Relaxed structures from a DFT study of the aqueous oxidation of the Ge-Si bond of Ge(SiH3)(OH)2-SiH3 (a cluster model of SiGe) by HO2⁻; no further explicit waters, multistep oxidation

They can include metastable forms and fragments. Learned potentials proposed many of the starting structures.

The reactants' complex (1 Ge, 9 H, 4 O and 2 Si atoms, charge -1, singlet), relaxed in B3LYP-D4 in a continuum of water:
16
pbc="F F F"
O -0.685 0.816 1.504
Ge 0.133 0.36 0.025
O -1.171 -0.676 -0.839
Si 0.517 2.243 -1.433
Si 1.995 -1.131 0.42
O -2.079 -1.164 2.202
O -2.985 -1.267 1.071
H -1.502 -0.313 1.966
H -0.814 -1.283 -1.506
H 1.524 3.164 -0.843
H -0.753 2.991 -1.635
H 1.017 1.786 -2.758
H 2.471 -1.748 -0.847
H 1.58 -2.213 1.352
H 3.126 -0.383 1.032
H -2.372 -1.183 0.29

The products' complex (1 Ge, 9 H, 4 O and 2 Si atoms, charge -1, singlet), relaxed in B3LYP-D4 in a continuum of water:
16
pbc="F F F"
O 2.229 -0.648 -0.664
Ge 0.462 -0.16 -0.761
O 0.571 -0.155 -2.679
Si -0.305 2.099 -0.595
Si -0.671 -0.766 2.264
O 0.449 -0.225 1.227
O -0.701 -1.584 -0.739
H 2.444 -0.765 0.274
H 1.018 -0.949 -3.01
H -1.563 2.126 0.196
H -0.563 2.745 -1.909
H 0.715 2.903 0.128
H -2.059 -0.365 1.89
H -0.675 -2.252 2.41
H -0.411 -0.205 3.623
H -0.941 -1.799 -1.654

An intermediate (1 Ge, 9 H, 4 O and 2 Si atoms, charge -1, singlet), relaxed in B3LYP-D4 in a continuum of water:
16
pbc="F F F"
O -1.82 0.469 -0.382
Ge -1.731 -1.389 -1.022
O 0.108 -1.315 -1.549
Si -1.307 -2.202 1.32
Si 2.078 1.88 -0.684
O 0.186 1.375 0.897
O 1.308 0.702 0.249
H -0.625 1.016 0.362
H -2.076 1.05 -1.114
H -1.082 -3.684 1.355
H -0.115 -1.622 2.023
H -2.457 -1.979 2.257
H 3.204 1.135 -1.291
H 1.149 2.4 -1.712
H 2.557 2.98 0.182
H 0.624 -0.816 -0.891

An intermediate (1 Ge, 9 H, 4 O and 2 Si atoms, charge -1, singlet), relaxed in B3LYP-D4 in a continuum of water:
16
pbc="F F F"
O 2.127 1.294 0.707
Ge 0.881 0.406 -0.411
O 2.084 -0.482 -1.575
Si 0.469 2.309 -1.893
Si -0.761 -1.241 0.941
O -1.678 -2.414 1.94
O -3.108 -2.268 1.689
H 2.242 0.785 1.524
H 2.185 -1.403 -1.291
H -0.305 1.906 -3.104
H 1.723 2.958 -2.381
H -0.331 3.375 -1.219
H -1.245 -1.69 -0.389
H 0.494 -1.796 1.521
H -1.377 -0.005 1.491
H -3.401 -1.735 2.45
